Relaxed structures from a DFT study of the reaction OH* + EtSH → SEt* + H2O (surface group's replacement) on hydroxylated monoclinic ZrO2(-111), with 4.5 bridging OH per nm²

They can include metastable forms and reference structures, such as a clean host or a free molecule. Learned potentials proposed many of the starting structures, and made any amorphous part.

A slab (H12O78Zr36), relaxed in r2SCAN+rVV10 with the first 45 atoms held:
126
Lattice="11.9703 0 0 -4.9808 11.1149 0 0 0 25" pbc="T T F"
H 0.136 2.003 6.001
H 6.455 5.707 6.001
H 0.808 9.414 6
H 7.439 2.71 6.131
H 1.79 6.416 6.131
H -3.862 10.115 6.135
O -0.314 2.757 6.399
O 6.005 6.461 6.4
O 0.357 10.167 6.4
O 7.946 3.331 6.665
O 2.297 7.037 6.664
O -3.355 10.739 6.665
O 10.665 0.424 7.316
O 5.014 4.129 7.315
O -0.636 7.834 7.316
O 4.15 0.677 7.63
O 8.146 0.699 7.563
Zr 9.684 2.355 7.648
O -1.501 4.382 7.631
O 2.496 4.404 7.561
Zr 4.033 6.059 7.648
O -3.154 8.109 7.562
O 4.819 8.087 7.63
Zr -1.617 9.764 7.648
Zr 3.741 2.632 8.046
Zr -1.91 6.337 8.046
Zr 4.411 10.042 8.046
Zr 6.226 0.108 8.101
Zr 0.575 3.813 8.1
Zr 6.894 7.518 8.101
O 1.75 2.014 8.175
O 8.07 5.719 8.178
O 2.42 9.424 8.178
Zr 0.501 0.4 8.405
Zr 6.821 4.106 8.405
Zr 1.17 7.811 8.405
O 5.89 2.14 8.743
O 0.24 5.845 8.743
O 6.559 9.55 8.743
O -0.659 2.231 9.026
O 5.661 5.936 9.027
O 0.01 9.641 9.027
O 8.57 3.07 9.241
O 2.919 6.775 9.241
O -2.731 10.48 9.24
O 3.787 2.995 9.99
O -1.843 6.71 9.983
O 4.47 10.419 9.991
O 6.679 0.199 10.327
O 1.034 3.893 10.322
O 7.35 7.609 10.309
O 0.251 0.317 10.544
O 6.552 4.013 10.54
O 0.907 7.724 10.55
Zr 5.562 2.036 10.846
Zr 6.213 9.445 10.834
Zr -0.084 5.732 10.854
O -1.401 4.169 11.025
O 4.916 7.876 11.021
O 4.251 0.462 11.052
Zr -0.283 2.335 11.176
Zr 6.029 6.039 11.165
Zr 0.399 9.745 11.2
Zr 8.619 3.553 11.257
Zr 2.963 7.262 11.26
Zr -2.664 10.979 11.27
O 9.74 1.727 11.405
O 4.083 5.428 11.408
O -1.57 9.14 11.442
Zr -2.868 7.547 11.543
Zr 8.426 0.161 11.593
Zr 2.769 3.861 11.591
O 1.772 1.861 11.912
O 8.088 5.569 11.859
O 2.477 9.283 11.859
O 7.305 1.998 12.111
O 1.644 5.7 12.11
O -4.004 9.409 12.097
O 4.531 2.899 12.433
O -1.111 6.598 12.447
O 5.259 10.332 12.454
O -0.247 2.795 13.211
O 6.08 6.517 13.187
O 0.461 10.158 13.215
O 8.986 3.663 13.391
O 3.32 7.357 13.395
O -2.348 11.068 13.494
O -3.221 7.43 13.618
O 8.104 0.043 13.674
O 2.42 3.766 13.685
Zr 7.827 5.47 14.011
Zr 2.205 9.176 14.025
Zr 1.502 1.779 14.068
Zr -3.589 9.431 14.177
Zr 7.767 2.085 14.322
O 6.577 3.884 14.258
Zr 2.073 5.795 14.329
O 0.891 7.579 14.253
Zr 4.572 3.278 14.373
Zr -1.1 7.018 14.396
Zr 5.269 10.669 14.407
O 0.304 0.14 14.483
O 5.819 1.521 14.78
O 9.826 1.517 14.795
Zr -1.364 3.564 14.795
O 4.165 5.227 14.801
Zr 4.959 7.233 14.782
O 6.504 8.851 14.816
O 0.141 5.218 14.855
Zr -0.594 11.035 14.895
O -1.718 8.965 14.984
O 3.28 1.809 15.137
O -2.351 5.502 15.108
O 4.021 9.161 15.109
O 1.177 9.966 15.677
O 0.359 2.62 15.775
O 6.705 6.257 15.756
O 8.656 3.164 16.017
O 2.966 6.855 16.022
H 0.867 3.207 16.342
H 7.223 6.878 16.278
H 8.203 3.912 16.423
H 2.521 7.605 16.432
H 1.197 10.045 16.633
O -0.931 10.945 16.876
H 3.614 0.607 17.236

A slab (C2H16O77SZr36), relaxed in r2SCAN+rVV10 with the first 45 atoms held:
132
Lattice="11.9703 0 0 -4.9808 11.1149 0 0 0 25" pbc="T T F"
H 0.136 2.003 6.001
H 6.455 5.707 6.001
H 0.808 9.414 6
H 7.439 2.711 6.131
H 1.79 6.416 6.131
H -3.862 10.115 6.135
O -0.314 2.757 6.399
O 6.005 6.461 6.4
O 0.357 10.167 6.4
O 7.946 3.331 6.665
O 2.297 7.037 6.664
O -3.355 10.739 6.665
O 10.665 0.424 7.316
O 5.014 4.129 7.315
O -0.636 7.834 7.316
O 4.149 0.677 7.63
O 8.146 0.699 7.563
Zr 9.684 2.355 7.648
O -1.501 4.382 7.631
O 2.496 4.404 7.561
Zr 4.033 6.059 7.648
O -3.155 8.109 7.562
O 4.819 8.087 7.63
Zr -1.617 9.764 7.647
Zr 3.741 2.632 8.046
Zr -1.91 6.337 8.046
Zr 4.411 10.042 8.046
Zr 6.226 0.108 8.101
Zr 0.575 3.813 8.1
Zr 6.894 7.518 8.101
O 1.751 2.014 8.175
O 8.07 5.719 8.178
O 2.42 9.424 8.178
Zr 0.501 0.4 8.405
Zr 6.821 4.106 8.405
Zr 1.17 7.811 8.405
O 5.89 2.14 8.743
O 0.24 5.845 8.743
O 6.559 9.55 8.743
O -0.659 2.231 9.026
O 5.661 5.936 9.027
O 0.01 9.641 9.027
O 8.57 3.07 9.241
O 2.919 6.775 9.241
O -2.731 10.48 9.241
O 3.794 3.006 9.991
O -1.85 6.72 9.986
O 4.468 10.425 9.987
O 6.682 0.197 10.317
O 1.037 3.896 10.32
O 7.354 7.604 10.315
O 0.246 0.318 10.545
O 6.559 4.018 10.544
O 0.91 7.724 10.546
Zr 5.561 2.031 10.846
Zr -0.087 5.733 10.845
Zr 6.228 9.441 10.842
O 4.245 0.463 11.027
O -1.404 4.169 11.009
O 4.917 7.873 11.013
Zr -0.282 2.338 11.174
Zr 6.036 6.043 11.17
Zr 0.391 9.748 11.17
Zr 8.619 3.558 11.259
Zr 2.969 7.26 11.26
Zr -2.679 10.965 11.27
O 9.741 1.728 11.416
O 4.089 5.427 11.416
O -1.557 9.138 11.429
Zr 8.425 0.162 11.583
Zr 2.774 3.86 11.591
Zr -2.876 7.567 11.576
O 1.779 1.866 11.902
O 8.096 5.58 11.878
O 2.456 9.284 11.874
O 7.302 1.996 12.111
O 1.652 5.698 12.111
O -3.998 9.407 12.099
O 4.541 2.884 12.445
O -1.115 6.584 12.438
O 5.215 10.303 12.438
O -0.23 2.833 13.195
O 6.087 6.522 13.195
O 0.467 10.25 13.189
O 8.99 3.663 13.39
O 3.351 7.367 13.393
O -2.322 11.069 13.45
O 8.102 0.051 13.686
O 2.443 3.756 13.695
O -3.216 7.454 13.676
Zr 1.52 1.779 14.046
Zr 7.84 5.484 14.021
Zr 2.208 9.188 14.018
O 0.935 7.593 14.232
O 0.272 0.172 14.298
Zr 7.776 2.089 14.324
O 6.588 3.881 14.266
Zr 2.111 5.795 14.325
Zr -3.557 9.468 14.309
Zr 4.596 3.269 14.384
Zr -1.052 6.98 14.373
Zr 5.265 10.67 14.381
O 9.841 1.523 14.792
Zr -1.355 3.557 14.783
O 4.185 5.222 14.804
Zr 4.97 7.249 14.787
O 6.483 8.88 14.805
O -1.473 8.952 14.75
Zr -0.625 10.988 14.782
O 5.848 1.495 14.86
O 0.188 5.216 14.864
O 3.326 1.765 15.123
O -2.328 5.478 15.106
O 3.99 9.179 15.126
O 1.091 9.962 15.745
O 0.382 2.621 15.755
O 6.719 6.28 15.762
O 8.658 3.15 16.027
O 2.987 6.852 16.025
H 0.883 3.275 16.254
H 7.236 6.901 16.288
H 8.205 3.9 16.428
H 2.533 7.602 16.426
H 1.59 10.509 16.358
S -2.558 10.246 16.666
H 11.561 0.342 16.814
H 1.767 1.343 17.345
C 1.544 0.342 17.714
C 0.046 0.106 17.777
H 6.809 10.186 18.042
H 11.554 0.763 18.518
H 1.989 0.246 18.707

A slab (C2H16O77SZr36), relaxed in r2SCAN+rVV10 with the first 45 atoms held:
132
Lattice="11.9703 0 0 -4.9808 11.1149 0 0 0 25" pbc="T T F"
H 0.136 2.003 6.001
H 6.455 5.707 6.001
H 0.808 9.414 6
H 7.439 2.711 6.131
H 1.79 6.416 6.131
H -3.862 10.115 6.135
O -0.314 2.757 6.399
O 6.005 6.461 6.4
O 0.357 10.167 6.4
O 7.946 3.331 6.665
O 2.297 7.037 6.664
O -3.355 10.739 6.665
O 10.665 0.424 7.316
O 5.014 4.129 7.315
O -0.636 7.834 7.316
O 4.149 0.677 7.63
O 8.146 0.699 7.563
Zr 9.684 2.355 7.648
O -1.501 4.382 7.631
O 2.496 4.404 7.561
Zr 4.033 6.059 7.648
O -3.155 8.109 7.562
O 4.819 8.087 7.63
Zr -1.617 9.764 7.647
Zr 3.741 2.632 8.046
Zr -1.91 6.337 8.046
Zr 4.411 10.042 8.046
Zr 6.226 0.108 8.101
Zr 0.575 3.813 8.1
Zr 6.894 7.518 8.101
O 1.751 2.014 8.175
O 8.07 5.719 8.178
O 2.42 9.424 8.178
Zr 0.501 0.4 8.405
Zr 6.821 4.106 8.405
Zr 1.17 7.811 8.405
O 5.89 2.14 8.743
O 0.24 5.845 8.743
O 6.559 9.55 8.743
O -0.659 2.231 9.026
O 5.661 5.936 9.027
O 0.01 9.641 9.027
O 8.57 3.07 9.241
O 2.919 6.775 9.241
O -2.731 10.48 9.241
O 3.794 3.006 9.991
O -1.851 6.721 9.986
O 4.468 10.424 9.987
O 6.682 0.197 10.317
O 1.037 3.895 10.321
O 7.354 7.604 10.314
O 0.246 0.318 10.545
O 6.559 4.019 10.544
O 0.91 7.724 10.546
Zr 5.56 2.031 10.845
Zr -0.087 5.734 10.845
Zr 6.229 9.441 10.841
O 4.245 0.463 11.027
O -1.403 4.169 11.011
O 4.917 7.873 11.015
Zr -0.281 2.338 11.174
Zr 6.036 6.043 11.17
Zr 0.391 9.748 11.169
Zr 8.62 3.558 11.259
Zr 2.97 7.26 11.261
Zr -2.68 10.965 11.271
O 9.741 1.729 11.415
O 4.089 5.427 11.417
O -1.557 9.138 11.428
Zr 8.425 0.162 11.583
Zr 2.773 3.859 11.592
Zr -2.877 7.567 11.576
O 1.777 1.865 11.906
O 8.095 5.58 11.878
O 2.457 9.284 11.873
O 7.302 1.996 12.111
O 1.652 5.698 12.111
O -4 9.408 12.1
O 4.541 2.884 12.445
O -1.115 6.585 12.437
O 5.22 10.307 12.438
O -0.231 2.827 13.198
O 6.088 6.524 13.195
O 0.466 10.248 13.188
O 8.99 3.663 13.39
O 3.351 7.367 13.393
O -2.324 11.068 13.451
O 8.102 0.05 13.684
O 2.442 3.756 13.696
O -3.214 7.454 13.677
Zr 7.841 5.484 14.022
Zr 2.21 9.187 14.018
Zr 1.52 1.779 14.052
O 0.935 7.593 14.231
O 0.274 0.168 14.329
Zr 7.777 2.088 14.324
O 6.588 3.881 14.264
Zr 2.109 5.795 14.326
Zr -3.552 9.467 14.314
Zr 4.597 3.271 14.383
Zr -1.052 6.979 14.372
Zr 5.266 10.671 14.38
O 9.836 1.521 14.795
Zr -1.354 3.558 14.785
O 4.185 5.222 14.805
Zr 4.971 7.249 14.787
O -1.47 8.95 14.756
O 6.485 8.879 14.814
Zr -0.623 10.988 14.78
O 5.848 1.495 14.86
O 0.186 5.216 14.859
O 3.328 1.768 15.122
O -2.328 5.479 15.108
O 3.992 9.18 15.124
O 1.092 9.962 15.744
O 0.374 2.619 15.753
O 6.718 6.277 15.763
O 8.657 3.151 16.027
O 2.982 6.852 16.025
H 0.879 3.227 16.302
H 7.233 6.898 16.289
H 8.203 3.902 16.427
H 2.525 7.6 16.426
H 1.591 10.513 16.354
S -2.557 10.268 16.659
H 0.534 0.541 17.21
H 2.058 1.351 17.523
C 1.526 0.405 17.64
C -3.533 11.114 19.101
H -4.055 10.162 19.215
H -2.537 11.001 19.531
H 0.908 0.755 19.677

A slab (C2H16O77SZr36), relaxed in r2SCAN+rVV10 with the first 45 atoms held:
132
Lattice="11.9703 0 0 -4.9808 11.1149 0 0 0 25" pbc="T T F"
H 0.136 2.003 6.001
H 6.455 5.707 6.001
H 0.808 9.414 6
H 7.439 2.71 6.131
H 1.79 6.416 6.131
H -3.862 10.115 6.135
O -0.314 2.757 6.399
O 6.005 6.461 6.4
O 0.357 10.167 6.4
O 7.946 3.331 6.665
O 2.297 7.037 6.664
O -3.355 10.739 6.665
O 10.665 0.424 7.316
O 5.014 4.129 7.315
O -0.636 7.834 7.316
O 4.15 0.677 7.63
O 8.146 0.699 7.563
Zr 9.684 2.355 7.648
O -1.501 4.382 7.631
O 2.496 4.404 7.561
Zr 4.033 6.059 7.648
O -3.154 8.109 7.562
O 4.819 8.087 7.63
Zr -1.617 9.764 7.648
Zr 3.741 2.632 8.046
Zr -1.91 6.337 8.046
Zr 4.411 10.042 8.046
Zr 6.226 0.108 8.101
Zr 0.575 3.813 8.1
Zr 6.894 7.518 8.101
O 1.75 2.014 8.175
O 8.07 5.719 8.178
O 2.42 9.424 8.178
Zr 0.501 0.4 8.405
Zr 6.821 4.106 8.405
Zr 1.17 7.811 8.405
O 5.89 2.14 8.743
O 0.24 5.845 8.743
O 6.559 9.55 8.743
O -0.659 2.231 9.026
O 5.661 5.936 9.027
O 0.01 9.641 9.027
O 8.57 3.07 9.241
O 2.919 6.775 9.241
O -2.731 10.48 9.24
O 3.796 3.007 9.99
O -1.85 6.721 9.984
O 4.467 10.429 9.984
O 6.681 0.196 10.319
O 1.037 3.897 10.318
O 7.352 7.604 10.312
O 0.245 0.317 10.547
O 6.562 4.02 10.544
O 0.909 7.724 10.545
Zr 5.562 2.034 10.845
Zr -0.086 5.733 10.846
Zr 6.225 9.441 10.839
O 4.246 0.465 11.029
O -1.405 4.17 11.005
O 4.915 7.871 11.008
Zr -0.28 2.34 11.177
Zr 6.034 6.044 11.17
Zr 0.388 9.747 11.168
Zr 8.621 3.559 11.262
Zr 2.967 7.259 11.261
Zr -2.68 10.971 11.27
O 9.746 1.727 11.429
O 4.091 5.43 11.416
O -1.56 9.141 11.428
Zr 8.422 0.16 11.583
Zr 2.774 3.864 11.59
Zr -2.876 7.566 11.569
O 1.781 1.873 11.896
O 8.094 5.58 11.882
O 2.451 9.283 11.877
O 7.306 1.998 12.113
O 1.65 5.7 12.11
O -4 9.403 12.098
O 4.552 2.895 12.441
O -1.117 6.594 12.432
O 5.193 10.278 12.429
O -0.216 2.871 13.194
O 6.091 6.54 13.198
O 0.458 10.235 13.195
O 9.004 3.67 13.399
O 3.338 7.359 13.396
O -2.314 11.062 13.444
O 8.099 0.049 13.686
O 2.451 3.759 13.687
O -3.212 7.466 13.669
Zr 1.52 1.792 14.044
Zr 7.844 5.491 14.026
Zr 2.209 9.181 14.02
O 0.251 0.176 14.162
Zr 7.785 2.09 14.329
O 6.598 3.885 14.265
Zr 2.099 5.785 14.338
O 0.93 7.595 14.258
Zr -3.56 9.487 14.279
Zr 4.605 3.269 14.381
Zr -1.062 6.989 14.369
Zr 5.266 10.675 14.364
O 9.839 1.513 14.804
Zr -1.339 3.569 14.785
O 0.163 5.21 14.81
O 4.189 5.225 14.8
Zr 4.962 7.239 14.79
O -1.5 8.954 14.816
Zr -0.624 10.978 14.785
O 5.865 1.493 14.866
O 6.511 8.909 14.856
O 3.35 1.753 15.072
O -2.338 5.501 15.123
O 4 9.168 15.116
O 0.387 2.591 15.737
O 6.711 6.279 15.766
O 1.088 9.963 15.762
O 8.675 3.155 16.032
O 2.988 6.849 16.027
H 7.215 6.891 16.312
H 1.595 10.552 16.33
H 8.222 3.906 16.432
H 2.533 7.597 16.43
H 0.341 1.945 16.452
S -2.756 10.751 16.65
H -2.594 8.348 16.902
H 6.969 8.968 17.451
C -2.85 9.173 17.578
C 7.755 8.963 18.211
H -2.069 9.197 18.34
H 7.721 8.01 18.747
H 7.53 9.758 18.922

A slab (C2H16O77SZr36), relaxed in r2SCAN+rVV10 with the first 45 atoms held:
132
Lattice="11.9703 0 0 -4.9808 11.1149 0 0 0 25" pbc="T T F"
H 0.136 2.003 6.001
H 6.455 5.707 6.001
H 0.808 9.414 6
H 7.439 2.71 6.131
H 1.79 6.416 6.131
H -3.862 10.115 6.135
O -0.314 2.757 6.399
O 6.005 6.461 6.4
O 0.357 10.167 6.4
O 7.946 3.331 6.665
O 2.297 7.037 6.664
O -3.355 10.739 6.665
O 10.665 0.424 7.316
O 5.014 4.129 7.315
O -0.636 7.834 7.316
O 4.15 0.677 7.63
O 8.146 0.699 7.563
Zr 9.684 2.355 7.648
O -1.501 4.382 7.631
O 2.496 4.404 7.561
Zr 4.033 6.059 7.648
O -3.154 8.109 7.562
O 4.819 8.087 7.63
Zr -1.617 9.764 7.648
Zr 3.741 2.632 8.046
Zr -1.91 6.337 8.046
Zr 4.411 10.042 8.046
Zr 6.226 0.108 8.101
Zr 0.575 3.813 8.1
Zr 6.894 7.518 8.101
O 1.75 2.014 8.175
O 8.07 5.719 8.178
O 2.42 9.424 8.178
Zr 0.501 0.4 8.405
Zr 6.821 4.106 8.405
Zr 1.17 7.811 8.405
O 5.89 2.14 8.743
O 0.24 5.845 8.743
O 6.559 9.55 8.743
O -0.659 2.231 9.026
O 5.661 5.936 9.027
O 0.01 9.641 9.027
O 8.57 3.07 9.241
O 2.919 6.775 9.241
O -2.731 10.48 9.24
O 3.795 3.004 9.987
O -1.853 6.72 9.988
O 4.465 10.423 9.989
O 6.683 0.193 10.324
O 1.033 3.904 10.313
O 7.355 7.603 10.317
O 0.24 0.315 10.544
O 6.561 4.017 10.545
O 0.91 7.728 10.547
Zr 5.564 2.03 10.845
Zr -0.089 5.737 10.843
Zr 6.229 9.44 10.844
O 4.251 0.46 11.037
O -1.406 4.17 11.012
O 4.918 7.872 11.014
Zr -0.285 2.343 11.167
Zr 6.038 6.043 11.168
Zr 0.386 9.752 11.191
Zr 8.619 3.554 11.263
Zr 2.969 7.258 11.255
Zr -2.686 10.969 11.262
O 9.743 1.725 11.418
O 4.09 5.43 11.409
O -1.558 9.139 11.428
Zr 8.428 0.16 11.59
Zr 2.771 3.867 11.58
Zr -2.877 7.568 11.585
O 1.769 1.882 11.877
O 8.098 5.575 11.882
O 2.453 9.282 11.88
O 7.304 1.991 12.115
O 1.649 5.702 12.11
O -3.999 9.404 12.106
O 4.538 2.893 12.433
O -1.107 6.59 12.44
O 5.213 10.295 12.44
O -0.233 2.843 13.196
O 6.095 6.523 13.195
O 0.468 10.219 13.246
O 8.986 3.655 13.398
O 3.346 7.355 13.386
O -2.329 11.087 13.389
O 8.098 0.035 13.698
O 2.439 3.761 13.678
O -3.212 7.448 13.683
Zr 1.508 1.791 14.02
Zr 7.848 5.475 14.023
Zr 2.235 9.164 14.011
O 0.263 0.18 14.256
Zr 7.761 2.073 14.341
O 6.587 3.871 14.285
Zr 2.119 5.79 14.328
O 0.949 7.593 14.271
Zr -3.537 9.492 14.322
Zr 4.593 3.261 14.371
Zr -1.053 6.971 14.376
Zr 5.277 10.67 14.382
O 5.816 1.463 14.79
O 9.837 1.516 14.788
Zr -1.357 3.542 14.792
O 4.184 5.215 14.794
Zr 4.986 7.235 14.79
O -1.479 8.929 14.769
Zr -0.715 11 14.779
O 0.197 5.204 14.873
O 6.531 8.896 14.873
O 3.297 1.791 15.122
O -2.324 5.47 15.114
O 4.034 9.143 15.083
O 0.38 2.566 15.764
O 6.721 6.265 15.767
O 8.656 3.139 16.029
O 3.036 6.86 16.028
O -2.662 10.545 16.028
H 0.894 3.181 16.298
H 7.232 6.895 16.285
H 1.861 0.171 16.442
H 8.197 3.882 16.437
H 2.641 7.65 16.417
S 1.083 10.024 16.431
H 0.448 7.7 16.681
C 0.303 8.598 17.29
H -0.766 8.808 17.342
H 1.966 8.173 18.619
C 0.899 8.398 18.672
H 0.401 7.567 19.177
H 0.776 9.295 19.279

A slab (C2H16O77SZr36), relaxed in r2SCAN+rVV10 with the first 45 atoms held:
132
Lattice="11.9703 0 0 -4.9808 11.1149 0 0 0 25" pbc="T T F"
H 0.136 2.003 6.001
H 6.455 5.707 6.001
H 0.808 9.414 6
H 7.439 2.71 6.131
H 1.79 6.416 6.131
H -3.862 10.115 6.135
O -0.314 2.757 6.399
O 6.005 6.461 6.4
O 0.357 10.167 6.4
O 7.946 3.331 6.665
O 2.297 7.037 6.664
O -3.355 10.739 6.665
O 10.665 0.424 7.316
O 5.014 4.129 7.315
O -0.636 7.834 7.316
O 4.15 0.677 7.63
O 8.146 0.699 7.563
Zr 9.684 2.355 7.648
O -1.501 4.382 7.631
O 2.496 4.404 7.561
Zr 4.033 6.059 7.648
O -3.154 8.109 7.562
O 4.819 8.087 7.63
Zr -1.617 9.764 7.648
Zr 3.741 2.632 8.046
Zr -1.91 6.337 8.046
Zr 4.411 10.042 8.046
Zr 6.226 0.108 8.101
Zr 0.575 3.813 8.1
Zr 6.894 7.518 8.101
O 1.75 2.014 8.175
O 8.07 5.719 8.178
O 2.42 9.424 8.178
Zr 0.501 0.4 8.405
Zr 6.821 4.106 8.405
Zr 1.17 7.811 8.405
O 5.89 2.14 8.743
O 0.24 5.845 8.743
O 6.559 9.55 8.743
O -0.659 2.231 9.026
O 5.661 5.936 9.027
O 0.01 9.641 9.027
O 8.57 3.07 9.241
O 2.919 6.775 9.241
O -2.731 10.48 9.24
O 3.794 3.006 9.991
O -1.85 6.721 9.986
O 4.467 10.425 9.987
O 6.682 0.197 10.317
O 1.037 3.896 10.321
O 7.353 7.604 10.314
O 0.245 0.317 10.545
O 6.559 4.018 10.545
O 0.91 7.724 10.546
Zr 5.561 2.031 10.846
Zr -0.087 5.733 10.845
Zr 6.228 9.442 10.842
O 4.245 0.463 11.027
O -1.404 4.17 11.009
O 4.917 7.873 11.014
Zr -0.282 2.338 11.174
Zr 6.035 6.043 11.17
Zr 0.391 9.748 11.17
Zr 8.619 3.558 11.259
Zr 2.969 7.26 11.26
Zr -2.68 10.965 11.27
O 9.741 1.728 11.417
O 4.089 5.427 11.416
O -1.557 9.138 11.429
Zr 8.426 0.162 11.584
Zr 2.774 3.86 11.591
Zr -2.876 7.567 11.576
O 1.779 1.866 11.902
O 8.096 5.58 11.878
O 2.455 9.285 11.874
O 7.302 1.996 12.112
O 1.652 5.698 12.111
O -3.999 9.406 12.097
O 4.541 2.884 12.445
O -1.115 6.584 12.439
O 5.214 10.302 12.438
O -0.229 2.834 13.194
O 6.087 6.521 13.195
O 0.467 10.251 13.189
O 8.99 3.664 13.39
O 3.35 7.367 13.393
O -2.322 11.068 13.451
O 8.102 0.051 13.687
O 2.442 3.755 13.695
O -3.215 7.454 13.676
Zr 1.521 1.779 14.045
Zr 7.84 5.484 14.021
Zr 2.208 9.188 14.018
O 0.935 7.593 14.233
O 0.271 0.171 14.294
Zr 7.776 2.089 14.325
O 6.588 3.881 14.267
Zr 2.111 5.795 14.324
Zr -3.558 9.468 14.309
Zr 4.597 3.268 14.384
Zr -1.052 6.98 14.373
Zr 5.264 10.67 14.382
O 9.841 1.524 14.792
Zr -1.355 3.558 14.782
O 4.185 5.221 14.803
Zr 4.969 7.249 14.787
O 6.482 8.88 14.803
O -1.474 8.954 14.752
Zr -0.626 10.987 14.781
O 5.848 1.495 14.86
O 0.188 5.216 14.864
O 3.327 1.765 15.123
O -2.328 5.479 15.107
O 3.989 9.178 15.127
O 1.089 9.962 15.746
O 0.383 2.619 15.754
O 6.718 6.281 15.762
O 8.659 3.15 16.027
O 2.987 6.851 16.025
H 0.885 3.27 16.255
H 7.235 6.901 16.289
H 8.206 3.9 16.429
H 2.534 7.602 16.425
H 1.587 10.508 16.361
S -2.572 10.241 16.666
H 11.546 0.386 16.788
H 1.751 1.331 17.372
C 0.012 0.101 17.747
C 1.514 0.325 17.718
H 6.76 10.173 17.963
H 11.516 0.73 18.509
H 1.937 0.206 18.717
